Relaxed structures from a DFT study of Si at the (20-21)[1-210] symmetric tilt grain boundary in hcp Ru

They can include metastable forms and reference structures, such as a clean host or a free molecule. Learned potentials proposed many of the starting structures, and made any amorphous part.

A bicrystal and its third vector (Ru131Si), relaxed in r2SCAN:
132
Lattice="8.1123 0 0 -4.0562 8.8405 -0.0097 0.0001 -0.0274 25.052" pbc="T T T"
Ru 1.351 1.646 0.003
Ru 4.055 1.646 0.001
Ru 6.759 1.646 0.003
Ru -1.351 8.219 -0.001
Ru 1.349 8.219 -0.001
Ru 4.055 8.219 0.001
Ru -1.352 4.109 1.175
Ru 1.35 4.109 1.175
Ru 4.055 4.107 1.176
Ru -2.706 6.35 1.329
Ru -0.001 6.349 1.33
Ru 2.703 6.35 1.329
Ru 1.351 -0.001 2.204
Ru 4.055 0.002 2.203
Ru 6.759 -0.001 2.204
Ru -0.001 2.244 2.37
Ru 2.701 2.245 2.37
Ru 5.408 2.245 2.37
Ru -0.001 4.712 3.387
Ru 2.703 4.714 3.386
Ru 5.406 4.714 3.386
Ru -1.352 6.994 3.52
Ru 1.35 6.994 3.52
Ru 4.055 6.995 3.521
Ru -0.001 0.613 4.483
Ru 2.705 0.613 4.484
Ru 5.405 0.613 4.484
Ru 1.353 2.862 4.662
Ru 4.055 2.865 4.669
Ru 6.757 2.862 4.662
Ru -1.353 5.348 5.614
Ru 1.35 5.348 5.614
Ru 4.055 5.35 5.614
Ru -2.704 7.612 5.807
Ru -0.001 7.608 5.809
Ru 2.702 7.612 5.807
Ru 1.352 1.23 6.726
Ru 4.055 1.226 6.733
Ru 6.758 1.23 6.726
Ru -0.001 3.491 6.919
Ru 2.702 3.49 6.924
Ru 5.408 3.49 6.924
Ru -2.704 5.98 7.869
Ru -0.001 5.973 7.871
Ru 2.702 5.98 7.869
Ru 4.055 8.23 8.048
Ru -1.354 8.228 8.055
Ru 1.351 8.228 8.055
Ru -0.001 1.849 9.011
Ru 2.704 1.844 9.026
Ru 5.406 1.844 9.026
Ru -1.353 4.118 9.134
Ru 1.351 4.118 9.134
Ru 4.055 4.122 9.154
Ru -1.365 6.603 10.172
Ru 1.363 6.603 10.172
Ru 4.055 6.608 10.156
Ru 1.346 0.002 10.339
Ru 6.764 0.002 10.339
Ru -0.001 8.817 10.342
Si -0.002 4.759 11.147
Ru 1.33 2.486 11.231
Ru 4.055 2.468 11.209
Ru 6.78 2.486 11.231
Ru 2.739 4.724 11.363
Ru 5.37 4.724 11.363
Ru -0.001 0.59 12.533
Ru 2.694 0.601 12.53
Ru 5.416 0.601 12.53
Ru -0.001 7.139 12.521
Ru -2.712 7.173 12.531
Ru 2.71 7.173 12.531
Ru -0.001 4.63 13.536
Ru 2.733 4.677 13.703
Ru 5.377 4.677 13.703
Ru 1.356 2.424 13.878
Ru 4.055 2.43 13.868
Ru 6.754 2.424 13.878
Ru -2.702 8.769 14.733
Ru -0.001 8.777 14.712
Ru 2.699 8.769 14.733
Ru -1.336 6.525 14.855
Ru 1.334 6.525 14.855
Ru 4.055 6.531 14.902
Ru -1.35 4.078 15.883
Ru 1.348 4.078 15.883
Ru 4.055 4.071 15.916
Ru -0.001 1.79 16.046
Ru 2.704 1.794 16.051
Ru 5.406 1.794 16.051
Ru -1.352 8.167 16.991
Ru 1.35 8.167 16.991
Ru 4.055 8.167 17.002
Ru -2.701 5.92 17.179
Ru -0.001 5.914 17.171
Ru 2.699 5.92 17.179
Ru -0.001 3.433 18.13
Ru 2.697 3.436 18.127
Ru 5.413 3.436 18.127
Ru 1.352 1.172 18.326
Ru 4.055 1.17 18.328
Ru 6.758 1.172 18.326
Ru -2.703 7.555 19.246
Ru -0.001 7.553 19.245
Ru 2.701 7.555 19.246
Ru -1.351 5.293 19.438
Ru 1.349 5.293 19.438
Ru 4.055 5.294 19.434
Ru 1.351 2.807 20.387
Ru 4.055 2.807 20.39
Ru 6.759 2.807 20.387
Ru -0.001 0.554 20.571
Ru 2.703 0.556 20.571
Ru 5.407 0.556 20.571
Ru -1.352 6.939 21.532
Ru 1.35 6.939 21.532
Ru 4.055 6.94 21.531
Ru -0.001 4.657 21.666
Ru 2.702 4.658 21.663
Ru 5.408 4.658 21.663
Ru -0.001 2.19 22.682
Ru 2.702 2.193 22.679
Ru 5.408 2.193 22.679
Ru -2.705 8.786 22.841
Ru -0.001 8.788 22.84
Ru 2.703 8.786 22.841
Ru -2.706 6.293 23.721
Ru -0.001 6.294 23.72
Ru 2.703 6.293 23.721
Ru -1.354 4.054 23.878
Ru 1.352 4.054 23.878
Ru 4.055 4.054 23.876
